Relaxed structures: Fm-3m TmN(100) on Pmc21 AlGaN2(100) [wurtzite (11-20)]

5 cells of TmN(100) on 2 of AlGaN2(100), with [031] along [01-1]; the film is strained by +1.8% and −4.7% in the plane and +0.7% along its normal. The learned potential PET-MAD placed the film on the substrate, for up to three pairs of terminations. DFT then relaxed up to 6 Å on each side of the interface, with the rest of the substrate held and the rest of the film rigid, and the same atoms of each slab alone.

The strained slab of Fm-3m TmN(100) alone (50 N and 50 Tm atoms), relaxed in r2SCAN+rVV10:
100
Lattice="5.0877 5.4351 0 -5.0877 5.4351 0 0 0 35.84" pbc="T T F"
Tm 0.402 1.983 7.155
Tm -2.651 3.07 7.155
N 2.436 3.071 7.194
N -0.617 4.158 7.194
N -3.669 5.245 7.194
Tm 1.419 5.244 7.155
Tm -1.634 6.331 7.155
N 3.454 6.332 7.194
N 0.401 7.419 7.194
Tm -0.616 9.592 7.155
N 0.401 1.983 9.485
N -2.651 3.071 9.485
Tm 2.437 3.069 9.501
Tm -0.616 4.157 9.501
Tm -3.668 5.243 9.501
N 1.419 5.245 9.485
N -1.634 6.332 9.485
Tm 3.454 6.33 9.501
Tm 0.402 7.417 9.501
N -0.616 9.593 9.485
Tm 0.401 1.983 11.905
Tm -2.651 3.07 11.905
N 2.436 3.07 11.905
N -0.616 4.157 11.905
N -3.669 5.244 11.905
Tm 1.419 5.244 11.905
Tm -1.634 6.331 11.905
N 3.454 6.331 11.905
N 0.401 7.418 11.905
Tm -0.616 9.592 11.905
N 0.401 1.983 14.311
N -2.651 3.07 14.311
Tm 2.436 3.07 14.311
Tm -0.616 4.157 14.311
Tm -3.669 5.244 14.311
N 1.419 5.244 14.311
N -1.634 6.331 14.311
Tm 3.454 6.331 14.311
Tm 0.401 7.418 14.311
N -0.616 9.592 14.311
Tm 0.401 1.983 16.716
Tm -2.651 3.07 16.716
N 2.436 3.07 16.716
N -0.616 4.157 16.716
N -3.669 5.244 16.716
Tm 1.419 5.244 16.716
Tm -1.634 6.331 16.716
N 3.454 6.331 16.716
N 0.401 7.418 16.716
Tm -0.616 9.592 16.716
N 0.401 1.983 19.122
N -2.651 3.07 19.122
Tm 2.436 3.07 19.122
Tm -0.616 4.157 19.122
Tm -3.669 5.244 19.122
N 1.419 5.244 19.122
N -1.634 6.331 19.122
Tm 3.454 6.331 19.122
Tm 0.401 7.418 19.122
N -0.616 9.592 19.122
Tm 0.401 1.983 21.528
Tm -2.651 3.07 21.528
N 2.436 3.07 21.528
N -0.616 4.157 21.528
N -3.669 5.244 21.528
Tm 1.419 5.244 21.528
Tm -1.634 6.331 21.528
N 3.454 6.331 21.528
N 0.401 7.418 21.528
Tm -0.616 9.592 21.528
N 0.401 1.983 23.934
N -2.651 3.07 23.934
Tm 2.436 3.07 23.934
Tm -0.616 4.157 23.934
Tm -3.669 5.244 23.934
N 1.419 5.244 23.934
N -1.634 6.331 23.934
Tm 3.454 6.331 23.934
Tm 0.401 7.418 23.934
N -0.616 9.592 23.934
Tm 0.401 1.982 26.438
Tm -2.652 3.069 26.438
Tm 1.418 5.243 26.438
Tm -1.634 6.33 26.438
Tm -0.617 9.591 26.438
N 2.435 3.073 26.453
N -0.618 4.16 26.453
N -3.67 5.247 26.453
N 3.452 6.334 26.453
N 0.4 7.421 26.453
N 0.4 1.983 28.817
N -2.653 3.071 28.817
N 1.417 5.245 28.817
N -1.636 6.332 28.817
N -0.618 9.592 28.817
Tm 2.436 3.069 28.884
Tm -0.617 4.156 28.884
Tm -3.67 5.243 28.884
Tm 3.453 6.33 28.884
Tm 0.4 7.417 28.884

The interface (24 Al, 24 Ga, 98 N and 50 Tm atoms), relaxed in r2SCAN+rVV10:
196
Lattice="5.0877 5.4351 0 -5.0877 5.4351 0 0 0 56" pbc="T T F"
N 0.689 3.591 7.128
N -1.853 7.279 7.128
N 3.234 7.279 7.128
N 0.689 9.027 7.128
Al -0.094 1.993 7.34
Al -2.639 3.441 7.343
Al 2.449 3.441 7.343
Al -0.094 7.428 7.34
Ga 0.01 4.534 8.646
Ga -2.534 6.335 8.644
Ga 2.554 6.335 8.644
Ga 0.01 9.969 8.646
N 0.597 0.937 8.696
N -1.947 4.497 8.698
N 3.14 4.497 8.698
N 0.597 6.372 8.696
Al 0.003 1.819 10.287
Al -2.542 3.615 10.287
N 0.65 3.593 10.262
Al 2.545 3.615 10.287
N -1.893 7.277 10.262
Al 0.003 7.254 10.287
N 3.195 7.277 10.262
N 0.65 9.028 10.262
N 0.588 0.94 11.839
N -1.956 4.494 11.84
Ga 0.003 4.521 11.836
N 3.132 4.494 11.84
Ga -2.541 6.348 11.836
Ga 2.547 6.348 11.836
N 0.588 6.375 11.839
Ga 0.004 9.956 11.836
Al 0 1.816 13.405
Al -2.544 3.619 13.405
N 0.655 3.581 13.405
Al 2.544 3.619 13.405
N -1.889 7.289 13.405
Al 0 7.251 13.405
N 3.199 7.289 13.405
N 0.655 9.017 13.405
N 0.58 0.944 14.976
N -1.963 4.491 14.976
Ga -0.002 4.52 14.976
N 3.124 4.491 14.976
Ga -2.546 6.35 14.976
N 0.58 6.379 14.976
Ga 2.542 6.35 14.976
Ga -0.002 9.955 14.976
Al 0 1.816 16.546
Al -2.544 3.619 16.546
N 0.655 3.581 16.546
Al 2.544 3.619 16.546
N -1.889 7.289 16.546
Al 0 7.251 16.546
N 3.199 7.289 16.546
N 0.655 9.017 16.546
N 0.58 0.944 18.117
N -1.963 4.491 18.117
Ga -0.002 4.52 18.117
N 3.124 4.491 18.117
Ga -2.546 6.35 18.117
N 0.58 6.379 18.117
Ga 2.542 6.35 18.117
Ga -0.002 9.955 18.117
Al -0.008 1.808 19.693
Al -2.552 3.606 19.688
N 0.661 3.576 19.672
Al 2.553 3.627 19.688
N -1.886 7.289 19.665
Al 0.007 7.262 19.688
N 3.191 7.278 19.709
N 0.645 9.033 19.706
Ga -0.001 4.532 21.201
Ga -2.55 6.324 21.189
N 0.584 6.388 21.25
N 0.575 0.948 21.27
N -1.962 4.463 21.255
N 3.125 4.513 21.25
Ga 2.537 6.36 21.315
Ga -0.007 9.96 21.307
N -1.841 7.325 22.703
N 0.655 3.575 22.794
Al 2.579 3.626 22.821
Al -0.068 1.83 22.85
Al -2.571 3.592 22.874
Al 0.056 7.273 22.861
N 0.663 9.035 22.901
N 3.158 7.252 22.967
Ga -0.209 4.712 24.03
Ga -2.736 6.385 24.015
N -2.039 4.681 24.296
N 0.668 6.306 24.34
N 0.541 1.014 24.388
N 3.268 4.285 24.383
Ga 0.083 10.022 24.539
Ga 2.508 6 24.558
Tm -1.642 8.903 26.637
N 0.469 9.943 26.567
Tm -0.445 1.505 26.652
N 2.553 5.875 26.683
Tm 1.438 7.853 26.723
Tm -2.529 5.579 26.773
N 1.461 2.583 26.915
N -1.5 3.519 26.92
Tm 0.475 4.654 26.9
N -0.663 6.834 26.919
N -0.518 1.337 29.124
Tm 1.507 2.442 29.142
N 0.486 4.666 29.133
N -2.601 5.675 29.118
Tm 2.546 5.73 29.113
Tm -0.558 6.825 29.149
N 1.479 7.892 29.09
N -1.568 9.023 29.15
Tm 0.448 10.061 29.109
Tm -1.573 3.521 29.161
Tm -0.544 1.373 31.532
N 1.491 2.46 31.532
N -1.562 3.547 31.532
Tm 0.473 4.634 31.532
Tm -2.579 5.721 31.532
N 2.508 5.721 31.532
N -0.544 6.808 31.532
Tm 1.491 7.895 31.532
Tm -1.562 8.982 31.532
N 0.473 10.069 31.532
N -0.544 1.373 33.938
Tm 1.491 2.46 33.938
Tm -1.562 3.547 33.938
N 0.473 4.634 33.938
N -2.579 5.721 33.938
Tm 2.508 5.721 33.938
Tm -0.544 6.808 33.938
N 1.491 7.895 33.938
N -1.562 8.982 33.938
Tm 0.473 10.069 33.938
Tm -0.544 1.373 36.344
N 1.491 2.46 36.344
N -1.562 3.547 36.344
Tm 0.473 4.634 36.344
Tm -2.579 5.721 36.344
N 2.508 5.721 36.344
N -0.544 6.808 36.344
Tm 1.491 7.895 36.344
Tm -1.562 8.982 36.344
N 0.473 10.069 36.344
N -0.544 1.373 38.749
Tm 1.491 2.46 38.749
Tm -1.562 3.547 38.749
N 0.473 4.634 38.749
N -2.579 5.721 38.749
Tm 2.508 5.721 38.749
Tm -0.544 6.808 38.749
N 1.491 7.895 38.749
N -1.562 8.982 38.749
Tm 0.473 10.069 38.749
Tm -0.544 1.373 41.155
N 1.491 2.46 41.155
N -1.562 3.547 41.155
Tm 0.473 4.634 41.155
Tm -2.579 5.721 41.155
N 2.508 5.721 41.155
N -0.544 6.808 41.155
Tm 1.491 7.895 41.155
Tm -1.562 8.982 41.155
N 0.473 10.069 41.155
N -0.544 1.373 43.561
Tm 1.491 2.46 43.561
Tm -1.562 3.547 43.561
N 0.473 4.634 43.561
N -2.579 5.721 43.561
Tm 2.508 5.721 43.561
Tm -0.544 6.808 43.561
N 1.491 7.895 43.561
N -1.562 8.982 43.561
Tm 0.473 10.069 43.561
Tm -0.545 1.372 46.065
N 1.489 2.463 46.08
N -1.563 3.55 46.08
Tm 0.473 4.633 46.065
Tm -2.58 5.72 46.065
N 2.507 5.724 46.08
N -0.546 6.811 46.08
Tm 1.49 7.894 46.065
Tm -1.562 8.981 46.065
N 0.472 10.072 46.08
N -0.546 1.373 48.445
N 0.472 4.634 48.445
N -2.581 5.721 48.445
N 1.489 7.895 48.445
N -1.564 8.982 48.445
Tm 1.49 2.459 48.511
Tm -1.563 3.546 48.511
Tm 2.507 5.72 48.511
Tm -0.545 6.807 48.511
Tm 0.472 10.068 48.511
